Relaxed point defects in SbNaLi2 (Fm-3m)

Each is one defect in a periodic cell, named by the atoms that it adds and removes. Nearby atoms may have rearranged, and its site needn't be the most stable one. Unless it was free, the lattice is the bulk crystal's, which may come from another functional.

Na in place of one Sb atom (Li46Na24Sb22, charge +2), relaxed in r2SCAN+rVV10:
92
Lattice="-6.7815 10.1722 -3.3907 -10.1722 -6.7815 3.3907 6.7815 3.3907 10.1722" pbc="T T T"
Li -8.631 8.318 -1.535
Li -4.934 8.323 -1.532
Na -13.472 3.398 0.005
Sb -10.177 3.395 0.007
Na -6.794 3.383 0.005
Sb -3.367 3.383 0.013
Sb -6.781 6.79 -0.017
Na -10.246 6.707 0.077
Na -3.319 6.715 0.075
Li -11.869 -1.672 1.687
Li -8.466 -1.659 1.686
Li -5.095 -1.693 1.716
Li -11.851 1.691 1.714
Li -8.481 1.708 1.701
Li -5.097 1.718 1.709
Li -11.883 5.078 1.739
Li -8.483 5.076 1.705
Li -5.1 5.089 1.714
Li -1.679 5.087 1.747
Li -5.1 8.44 1.693
Li -8.499 8.465 1.713
Li -1.844 1.856 1.855
Sb -6.807 -3.399 3.4
Na -10.164 -3.277 3.4
Sb -10.171 0.016 3.409
Na -6.793 0.02 3.386
Sb -3.371 -0.004 3.374
Sb -13.582 3.393 3.389
Na -10.167 3.395 3.392
Sb -6.778 3.408 3.396
Sb 0.009 3.377 3.392
Sb -10.18 6.791 3.399
Na -6.805 6.789 3.394
Sb -3.401 6.786 3.406
Na -3.476 10.097 3.352
Na -0.005 0.008 3.496
Na -3.459 3.463 3.466
Li -1.85 11.718 4.932
Li -8.459 -1.67 5.108
Li -5.084 -1.68 5.097
Li -11.868 1.695 5.096
Li -8.473 1.705 5.079
Li -5.068 1.681 5.072
Li -1.703 1.722 5.109
Li 1.699 1.715 5.103
Li -11.881 5.066 5.095
Li -8.476 5.083 5.072
Li -5.094 5.127 5.095
Li -1.689 5.099 5.103
Li 1.694 5.108 5.091
Li -5.108 8.469 5.095
Li -1.705 8.467 5.079
Li -8.327 -4.926 5.25
Na -6.698 3.358 6.696
Na -10.176 6.793 6.689
Na -10.168 0.015 6.791
Sb -6.771 0.022 6.778
Na -3.38 0.011 6.781
Sb -0.004 0.007 6.789
Sb -10.181 3.419 6.794
Sb -3.394 3.398 6.781
Na -0.003 3.41 6.801
Sb 3.41 3.401 6.801
Sb -6.804 6.799 6.806
Na -3.374 6.776 6.791
Sb 0.004 6.787 6.777
Na -0.003 10.08 6.793
Sb -3.371 10.193 6.783
Na -6.708 -3.317 6.858
Li -8.326 4.938 8.324
Li -8.476 1.727 8.431
Li 1.698 1.717 8.449
Li -1.685 -1.663 8.471
Li -5.076 -1.638 8.487
Li -5.077 1.72 8.46
Li -1.696 1.723 8.474
Li -5.07 5.086 8.474
Li -1.691 5.094 8.482
Li 1.684 5.111 8.471
Li -5.082 8.486 8.466
Li -1.712 8.462 8.5
Li 1.702 8.472 8.498
Na -6.85 0.084 10.107
Na 0.059 0.095 10.114
Sb -3.399 0.013 10.199
Sb -6.803 3.418 10.171
Na -3.379 3.417 10.174
Sb 0.004 3.405 10.176
Na 3.293 3.394 10.177
Na 6.777 3.39 10.168
Li -5.24 -1.521 11.719
Li -1.551 -1.524 11.719

Sb in place of one Li atom (Li45Na23Sb24, charge +2), relaxed in r2SCAN+rVV10:
92
Lattice="-6.7815 10.1722 -3.3907 -10.1722 -6.7815 3.3907 6.7815 3.3907 10.1722" pbc="T T T"
Li -8.506 8.445 -1.688
Li -5.091 8.411 -1.696
Na -13.443 3.283 -0.105
Sb -10.173 3.383 0
Na -6.79 3.383 0.005
Sb -3.394 3.39 -0.002
Na -3.396 6.744 0.006
Na -10.137 6.774 0.003
Sb -6.787 6.766 0.009
Li -5.017 -1.627 1.624
Li -11.911 -1.654 1.651
Li -8.485 -1.657 1.657
Li -11.833 1.662 1.683
Li -8.476 1.696 1.693
Li -5.092 1.699 1.688
Li -1.762 1.69 1.697
Li -11.801 5.076 1.706
Li -8.47 5.073 1.704
Li -5.104 5.073 1.699
Li -1.73 5.108 1.693
Li -5.111 8.423 1.728
Li -8.512 8.429 1.752
Na -10.285 -3.277 3.28
Sb -6.719 -3.325 3.334
Sb -10.178 -0.002 3.394
Na -6.771 0.042 3.38
Sb -3.398 -0.011 3.396
Na -10.124 3.376 3.41
Sb -6.784 3.381 3.401
Na -3.444 3.389 3.399
Na -6.786 6.75 3.41
Sb -10.178 6.771 3.407
Sb -3.382 6.769 3.403
Na -3.409 10.121 3.411
Na -0.112 -0.121 3.499
Sb -13.502 3.321 3.455
Sb -0.068 3.44 3.454
Na 0.005 6.775 3.454
Li -1.769 11.791 5.01
Sb -8.468 -5.102 5.088
Li -5.051 -1.661 5.104
Li -8.477 -1.638 5.094
Li -8.473 1.68 5.101
Li -5.093 1.685 5.098
Li -1.733 1.673 5.122
Li 1.693 1.678 5.149
Li -11.839 5.085 5.12
Li -8.468 5.076 5.096
Li -5.095 5.076 5.101
Li 1.718 5.103 5.135
Li -5.102 8.456 5.095
Li -1.701 8.463 5.1
Li -11.788 1.605 5.167
Li -1.777 5.14 5.179
Sb -0.071 13.501 6.718
Sb -6.784 -0.007 6.797
Na -3.391 -0.002 6.803
Sb -0.005 -0.017 6.788
Sb -10.176 3.381 6.786
Na -6.78 3.368 6.777
Sb -3.386 3.376 6.781
Na -0.014 3.38 6.827
Sb 3.392 3.386 6.786
Na -10.164 6.774 6.757
Sb -6.777 6.772 6.79
Na -3.403 6.792 6.801
Sb -0.007 6.772 6.781
Na -0.014 10.127 6.776
Sb -3.387 10.173 6.787
Na -6.665 -3.284 6.891
Li -5.052 5.04 8.436
Li -8.458 5.051 8.447
Li -5.054 -1.652 8.526
Li -1.69 -1.703 8.478
Li -8.477 1.691 8.48
Li -5.087 1.694 8.482
Li -1.701 1.688 8.486
Li 1.697 1.687 8.472
Li -1.696 5.085 8.481
Li 1.683 5.095 8.48
Li -5.052 8.468 8.451
Li -1.694 8.462 8.488
Li 1.686 8.469 8.483
Na 0.005 0.005 10.135
Na 3.37 3.412 10.136
Na -6.801 0.022 10.18
Sb -3.389 0.011 10.183
Sb -6.791 3.389 10.162
Na -3.382 3.397 10.159
Sb 0.003 3.385 10.176
Li -5.118 -1.668 11.823
Li -1.69 -1.692 11.815

One Na vacancy (Li46Na22Sb23, charge -1), relaxed in r2SCAN+rVV10:
91
Lattice="-6.7815 10.1722 -3.3907 -10.1722 -6.7815 3.3907 6.7815 3.3907 10.1722" pbc="T T T"
Li -8.471 8.479 -1.678
Li -5.086 8.477 -1.693
Na -13.562 3.426 0.04
Sb -10.178 3.394 0.008
Na -6.79 3.382 -0.001
Sb -3.394 3.389 0
Na -10.208 6.782 0.039
Sb -6.777 6.777 -0.002
Na -3.386 6.769 -0.007
Li -11.862 -1.715 1.694
Li -8.483 -1.705 1.693
Li -5.089 -1.7 1.7
Li -11.862 1.692 1.698
Li -8.485 1.688 1.713
Li -5.096 1.679 1.706
Li -1.696 1.686 1.704
Li -8.478 5.085 1.691
Li -5.089 5.08 1.694
Li -1.692 5.08 1.696
Li -8.47 8.487 1.689
Li -5.078 8.481 1.693
Li -12.019 5.233 1.849
Sb -6.784 -3.396 3.342
Sb -10.162 -6.775 3.401
Na -10.143 -3.402 3.422
Sb -10.166 -0.014 3.4
Na -6.788 -0.046 3.423
Sb -3.401 -0.013 3.398
Na 0.035 0.037 3.398
Sb -13.559 3.342 3.393
Na -10.203 3.424 3.39
Sb -6.782 3.387 3.388
Na -3.397 3.379 3.391
Sb -0.055 3.387 3.395
Sb -10.12 6.782 3.387
Na -6.78 6.786 3.386
Sb -3.393 6.781 3.391
Na -3.382 10.214 3.355
Li 1.853 1.851 4.933
Li 1.844 4.938 4.933
Li -12.007 5.235 4.94
Li -11.859 1.687 5.089
Li -8.486 1.701 5.08
Li -5.095 1.687 5.088
Li -1.705 1.682 5.092
Li -8.481 5.089 5.085
Li -5.085 5.089 5.086
Li -1.697 5.085 5.087
Li -5.077 8.49 5.074
Li -1.688 8.481 5.069
Li -1.69 11.873 5.089
Li -8.329 -4.94 5.234
Li -5.246 -1.853 5.242
Li -8.341 -1.847 5.231
Na 0.026 3.385 6.744
Na -10.205 6.785 6.746
Na -10.141 -0.032 6.776
Sb -6.786 0.047 6.776
Na -3.425 -0.036 6.78
Sb 0.01 0.009 6.774
Sb -10.18 3.402 6.772
Na -6.791 3.397 6.785
Sb -3.396 3.39 6.782
Sb 3.39 3.395 6.829
Sb -6.778 6.781 6.782
Na -3.385 6.786 6.782
Sb 0.004 6.773 6.773
Sb -3.39 10.172 6.783
Na 0 10.167 6.777
Li -5.237 -1.841 8.33
Li -1.693 -1.69 8.47
Li -8.483 1.693 8.473
Li -5.089 1.694 8.475
Li -1.699 1.689 8.461
Li 1.699 1.699 8.472
Li -8.482 5.105 8.479
Li -5.09 5.095 8.49
Li -1.689 5.082 8.467
Li 1.691 5.083 8.474
Li -5.083 8.476 8.48
Li -1.703 8.479 8.486
Li 1.697 8.463 8.464
Na -6.784 -0.033 10.142
Sb -3.401 -0.007 10.161
Na -0.003 -0.004 10.167
Sb -6.784 3.388 10.172
Na -3.385 3.388 10.177
Sb -0.001 3.389 10.172
Na 3.399 3.393 10.182
Li -5.076 -1.693 11.871
Li -1.706 -1.702 11.862
